Relaxed structures from a DFT study of the aqueous cleavage of the As-O bond of As(OH)2-OAs(OH)2 (a cluster model of the native oxide of a III-V compound of As) by OH⁻; 3 further explicit waters

They can include metastable forms and fragments. Learned potentials proposed many of the starting structures.

The reactants' complex (2 As, 11 H and 9 O atoms, charge -1, singlet), relaxed in B3LYP-D4 in a continuum of water:
22
pbc="F F F"
O -0.295 1.388 -1.244
As -1.065 0.466 -2.616
O -2.807 0.711 -2.186
O -0.836 -1.214 -1.983
As -0.566 -1.871 -0.264
O -0.729 -0.421 0.664
O 1.3 -1.849 -0.328
O 2.952 1.368 1.459
O -3.217 0.471 0.519
O 2.377 0.544 -1.17
O 0.829 0.073 2.746
H -2.297 0.094 0.655
H -2.992 0.605 -1.215
H -0.433 0.852 -0.408
H 1.613 -2.684 -0.715
H 2.797 1.115 0.521
H -3.823 -0.246 0.759
H 2.228 0.914 1.947
H 2.094 -0.367 -0.918
H 1.513 0.994 -1.298
H 0.239 -0.161 1.969
H 1.115 -0.78 3.106

The products' complex (2 As, 11 H and 9 O atoms, charge -1, singlet), relaxed in B3LYP-D4 in a continuum of water:
22
pbc="F F F"
O 0.909 2.707 -1
As 1.804 1.153 -0.801
O 1.267 0.717 0.869
O 0.702 0.06 -1.753
As -2.453 1.153 0.355
O -1.922 0.464 -1.309
O -1.518 2.772 0.202
O -1.266 0.333 1.268
O 2.445 -1.654 1.539
O -1.267 -2.364 0.879
O 1.068 -2.533 -0.756
H 0.007 2.699 -0.577
H 0.255 0.598 0.974
H -2.471 0.834 -2.02
H -2.108 3.453 -0.162
H -0.265 0.246 -1.586
H 2.021 -0.772 1.377
H 2.011 -1.998 2.335
H -1.294 -1.382 1.021
H -0.499 -2.495 0.282
H 0.949 -1.646 -1.169
H 1.624 -2.345 0.032

An intermediate (2 As, 11 H and 9 O atoms, charge -1, singlet), relaxed in B3LYP-D4 in a continuum of water:
22
pbc="F F F"
O -0.083 -2.184 -1.119
As -1.107 -2.556 0.29
O -2.579 -1.613 -0.089
O -0.278 -1.319 1.428
As -1.341 1.336 -2.254
O -2.446 0.857 -1.062
O -0.102 0.181 -2.248
O -1.273 1.291 1.406
O 2.412 -0.862 1.038
O 2.223 0.994 -1.026
O 0.778 2.925 0.418
H 2.813 -1.695 0.746
H -2.431 -0.692 -0.468
H -0.154 -1.243 -1.484
H -0.39 -1.627 2.344
H -1.779 1.228 0.563
H 1.457 -1.076 1.172
H -0.883 0.391 1.481
H 1.426 0.691 -1.523
H 2.342 0.317 -0.319
H 1.331 2.289 -0.091
H 0.063 2.365 0.799

An intermediate (2 As, 11 H and 9 O atoms, charge -1, singlet), relaxed in B3LYP-D4 in a continuum of water:
22
pbc="F F F"
O -1.209 2.655 -1.313
As -0.465 1.75 -2.721
O 1.3 1.965 -2.282
O -0.685 0.095 -2.118
As -0.244 -0.815 -0.349
O 1.439 -0.094 -0.528
O -1.069 0.613 0.468
O 0.337 -1.456 1.568
O 2.838 -0.71 1.878
O -0.761 0.213 3.276
O -2.609 -1.323 -3.352
H -1.175 2.056 -0.527
H 1.51 1.307 -1.573
H 1.999 -0.262 0.261
H -0.989 0.576 1.447
H 0.092 -2.393 1.608
H 1.929 -1.128 1.901
H 3.454 -1.443 1.734
H -0.055 0.76 3.652
H -0.289 -0.516 2.779
H -3.438 -1.07 -2.92
H -1.911 -0.782 -2.891
